Relaxed structures from a DFT study of gaseous BF3(OH2); name: aquatrifluoroboron

They can include metastable forms and fragments. An ion may have rearranged or come apart. Learned potentials proposed many of the starting structures.

The neutral form of BF3(OH2) (1 B, 3 F, 2 H and 1 O atoms, singlet), relaxed in ωB97X-D3(BJ):
7
pbc="F F F"
B -0.057 -0.543 0.546
F -0.458 -1.508 -0.319
F 1.099 -0.751 1.196
F -1.036 0.106 1.224
O 0.398 0.752 -0.634
H 0.228 0.428 -1.528
H -0.173 1.516 -0.485

The cation of BF3(OH2) (1 B, 3 F, 2 H and 1 O atoms, charge +1, doublet), relaxed in ωB97X-D3(BJ):
7
pbc="F F F"
B 0.251 -1.004 1.091
F 0.575 -0.174 0.016
F 1.225 -1.637 1.645
F -1.004 -1.038 1.412
O -0.739 1.329 -1.397
H -0.165 0.666 -0.772
H -0.144 1.858 -1.995

The anion of BF3(OH2) (1 B, 3 F, 2 H and 1 O atoms, charge -1, doublet), relaxed in ωB97X-D3(BJ):
7
pbc="F F F"
B 0.328 -0.482 0.216
F -1.016 -0.861 0.528
F 0.751 -1.172 -0.939
F 1.138 -0.873 1.328
O 0.424 0.952 -0.027
H 0.12 1.402 0.763
H -1.744 1.033 -1.87
